Relaxed point defects in Sc6Cu17Al7 (Fm-3m)

Each is one defect in a periodic cell, named by the atoms that it adds and removes. Nearby atoms may have rearranged, and its site needn't be the most stable one. Unless it was free, the lattice is the bulk crystal's, which may come from another functional.

One Cu vacancy (Al14Cu33Sc12), relaxed in r2SCAN:
59
Lattice="-5.9888 -5.9888 0 5.9888 -5.9888 0 0 0 11.9775" pbc="T T T"
Sc 0 -9.488 0
Sc -3.499 -5.989 0
Al 0 -5.989 0
Sc 3.499 -5.989 0
Al -2.994 -2.994 0
Al 2.994 -2.994 0
Sc 0 -2.489 0
Cu -1.455 -7.444 1.428
Cu 1.455 -7.444 1.428
Cu -1.455 -4.534 1.428
Cu 1.455 -4.534 1.428
Cu -3.932 -3.932 2.048
Cu 3.932 -3.932 2.048
Cu -2.056 -2.056 2.048
Cu 2.056 -2.056 2.048
Sc 0 0 2.471
Al 0 -8.988 2.976
Al -2.999 -5.989 2.976
Al 2.999 -5.989 2.976
Al 0 -2.99 2.976
Sc 0 -5.989 3.353
Cu -2.058 -8.046 3.927
Cu 2.058 -8.046 3.927
Cu -2.058 -3.931 3.927
Cu 2.058 -3.931 3.927
Cu -4.549 -4.549 4.512
Cu 4.549 -4.549 4.512
Cu -1.44 -1.44 4.512
Cu 1.44 -1.44 4.512
Sc 0 -8.629 5.989
Sc -2.64 -5.989 5.989
Cu 0 -5.989 5.989
Sc 2.64 -5.989 5.989
Sc 0 -3.348 5.989
Al -2.994 -2.994 5.989
Al 2.994 -2.994 5.989
Al 0 0 5.989
Cu -4.549 -4.549 7.466
Cu 4.549 -4.549 7.466
Cu -1.44 -1.44 7.466
Cu 1.44 -1.44 7.466
Cu -2.058 -8.046 8.051
Cu 2.058 -8.046 8.051
Cu -2.058 -3.931 8.051
Cu 2.058 -3.931 8.051
Sc 0 -5.989 8.625
Al 0 -8.988 9.002
Al -2.999 -5.989 9.002
Al 2.999 -5.989 9.002
Al 0 -2.99 9.002
Sc 0 0 9.506
Cu -3.932 -3.932 9.929
Cu 3.932 -3.932 9.929
Cu -2.056 -2.056 9.929
Cu 2.056 -2.056 9.929
Cu -1.455 -7.444 10.549
Cu 1.455 -7.444 10.549
Cu -1.455 -4.534 10.549
Cu 1.455 -4.534 10.549
